Relaxed structures: P-6m2 NbN(10-10) on P63/mmc AlTi4N3(0001)

7 cells of NbN(10-10) on 8 of AlTi4N3(0001), with [1-210] along [11-20]; the film is strained by +2.6% and +1.0% in the plane and −0.9% along its normal. The learned potential PET-MAD placed the film on the substrate, for up to three pairs of terminations. DFT then relaxed up to 6 Å on each side of the interface, with the rest of the substrate held and the rest of the film rigid, and the same atoms of each slab alone.

The interface (8 Al, 59 N, 35 Nb and 32 Ti atoms), relaxed in r2SCAN+rVV10:
134
Lattice="2.9785 0 0 0 20.6355 0 0 0 35.84" pbc="T T F"
Al 1.485 0.855 6.884
Al 2.974 3.435 6.884
Al 1.485 6.014 6.884
Al 2.974 8.594 6.884
Al 1.485 11.173 6.884
Al 2.974 13.752 6.884
Al 1.485 16.332 6.884
Al 2.974 18.911 6.884
Ti 2.974 -0.001 9.105
Ti 1.485 2.578 9.105
Ti 2.974 5.158 9.105
Ti 1.485 7.737 9.105
Ti 2.974 10.316 9.105
Ti 1.485 12.896 9.105
Ti 2.974 15.475 9.105
Ti 1.485 18.055 9.105
N 2.975 1.719 10.258
N 1.486 4.298 10.258
N 2.975 6.878 10.258
N 1.486 9.457 10.258
N 2.975 12.037 10.258
N 1.486 14.616 10.258
N 2.975 17.196 10.258
N 1.486 19.775 10.258
Ti 1.482 0.859 11.454
Ti 2.972 3.438 11.454
Ti 1.482 6.018 11.454
Ti 2.972 8.597 11.454
Ti 1.482 11.177 11.454
Ti 2.972 13.756 11.454
Ti 1.482 16.335 11.454
Ti 2.972 18.915 11.454
N 2.973 0.007 12.679
N 1.483 2.58 12.662
N 2.973 5.161 12.693
N 1.483 7.728 12.704
N 2.973 10.317 12.719
N 1.483 12.903 12.716
N 2.973 15.492 12.721
N 1.483 18.066 12.7
Ti 2.973 1.757 13.909
Ti 1.483 4.308 13.915
Ti 1.483 19.789 13.944
Ti 2.973 6.856 13.984
Ti 1.483 9.431 13.969
Ti 2.973 12.054 13.975
Ti 1.483 14.624 13.998
Ti 2.973 17.241 13.977
N 1.483 0.895 15.04
N 2.973 3.399 15.1
N 2.973 8.552 15.146
N 1.483 5.986 15.221
N 1.483 11.176 15.219
N 2.973 13.777 15.174
N 1.483 16.415 15.196
N 2.973 18.995 15.162
Ti 2.973 0.184 16.252
Ti 1.483 2.531 16.3
Ti 2.973 4.982 16.253
Ti 2.973 10.181 16.334
Ti 1.483 7.729 16.352
Ti 1.483 12.9 16.355
Ti 2.973 15.551 16.352
Ti 1.483 18.201 16.357
N 1.484 4.09 17.818
N 1.483 0.93 17.868
N 1.483 9.843 17.926
N 1.483 15.682 18.03
N 1.483 6.96 18.204
N 1.483 12.788 18.284
N 1.483 18.597 18.264
Nb 2.973 2.471 18.757
Nb 2.973 5.478 18.906
Nb 2.973 8.38 18.887
Nb 2.973 11.347 18.896
Nb 2.973 14.225 18.917
Nb 2.973 17.175 18.898
Nb 2.973 20.089 18.89
N 2.973 0.993 20.507
N 2.973 3.939 20.506
N 2.973 6.917 20.609
N 2.973 9.853 20.554
N 2.973 12.783 20.621
N 2.973 15.718 20.578
N 2.973 18.659 20.61
Nb 1.484 2.467 21.351
Nb 1.483 5.419 21.412
Nb 1.483 8.375 21.417
Nb 1.483 11.312 21.42
Nb 1.483 14.256 21.431
Nb 1.483 17.196 21.425
Nb 1.483 20.15 21.407
N 1.485 0.993 23.098
N 1.485 3.941 23.098
N 1.485 6.889 23.098
N 1.485 9.837 23.098
N 1.485 12.785 23.098
N 1.485 15.732 23.098
N 1.485 18.68 23.098
Nb 2.97 2.467 23.939
Nb 2.97 5.415 23.939
Nb 2.97 8.363 23.939
Nb 2.97 11.311 23.939
Nb 2.97 14.259 23.939
Nb 2.97 17.207 23.939
Nb 2.97 20.155 23.939
N 2.97 0.993 25.623
N 2.97 3.941 25.623
N 2.97 6.889 25.623
N 2.97 9.837 25.623
N 2.97 12.785 25.623
N 2.97 15.733 25.623
N 2.97 18.681 25.623
Nb 1.48 2.468 26.478
Nb 1.48 5.416 26.478
Nb 1.48 8.364 26.478
Nb 1.48 11.312 26.478
Nb 1.48 14.26 26.478
Nb 1.48 17.208 26.478
Nb 1.48 20.155 26.478
N 1.479 0.993 28.167
N 1.479 3.941 28.167
N 1.479 6.889 28.167
N 1.479 9.837 28.167
N 1.479 12.785 28.167
N 1.479 15.733 28.167
N 1.479 18.681 28.167
Nb 2.969 2.471 28.953
Nb 2.969 5.419 28.953
Nb 2.969 8.367 28.953
Nb 2.969 11.315 28.953
Nb 2.969 14.263 28.953
Nb 2.969 17.211 28.953
Nb 2.969 20.159 28.953

The strained slab of P-6m2 NbN(10-10) alone (35 N and 35 Nb atoms), relaxed in r2SCAN+rVV10:
70
Lattice="2.9785 0 0 0 20.6355 0 0 0 24" pbc="T T F"
N 1.487 1.173 6.666
N 1.487 4.121 6.666
N 1.487 7.069 6.666
N 1.487 10.017 6.666
N 1.487 12.965 6.666
N 1.487 15.913 6.666
N 1.487 18.861 6.666
Nb 2.976 2.647 7.235
Nb 2.976 5.595 7.235
Nb 2.976 8.543 7.235
Nb 2.976 11.491 7.235
Nb 2.976 14.439 7.235
Nb 2.976 17.387 7.235
Nb 2.976 20.335 7.235
N 2.976 1.173 9.001
N 2.976 4.121 9.001
N 2.976 7.069 9.001
N 2.976 10.017 9.001
N 2.976 12.965 9.001
N 2.976 15.912 9.001
N 2.976 18.86 9.001
Nb 1.487 2.647 9.827
Nb 1.487 5.595 9.827
Nb 1.487 8.543 9.827
Nb 1.487 11.491 9.827
Nb 1.487 14.439 9.827
Nb 1.487 17.387 9.827
Nb 1.487 20.334 9.827
N 1.488 1.173 11.523
N 1.488 4.121 11.523
N 1.488 7.069 11.523
N 1.488 10.016 11.523
N 1.488 12.964 11.523
N 1.488 15.912 11.523
N 1.488 18.86 11.523
Nb 2.974 2.647 12.364
Nb 2.974 5.595 12.364
Nb 2.974 8.543 12.364
Nb 2.974 11.491 12.364
Nb 2.974 14.439 12.364
Nb 2.974 17.387 12.364
Nb 2.974 20.334 12.364
N 2.974 1.173 14.048
N 2.974 4.121 14.048
N 2.974 7.069 14.048
N 2.974 10.017 14.048
N 2.974 12.965 14.048
N 2.974 15.913 14.048
N 2.974 18.861 14.048
Nb 1.483 2.648 14.903
Nb 1.483 5.596 14.903
Nb 1.483 8.544 14.903
Nb 1.483 11.492 14.903
Nb 1.483 14.44 14.903
Nb 1.483 17.387 14.903
Nb 1.483 20.335 14.903
N 1.483 1.173 16.592
N 1.483 4.121 16.592
N 1.483 7.069 16.592
N 1.483 10.017 16.592
N 1.483 12.965 16.592
N 1.483 15.913 16.592
N 1.483 18.861 16.592
Nb 2.973 2.651 17.378
Nb 2.973 5.599 17.378
Nb 2.973 8.547 17.378
Nb 2.973 11.495 17.378
Nb 2.973 14.443 17.378
Nb 2.973 17.39 17.378
Nb 2.973 20.338 17.378
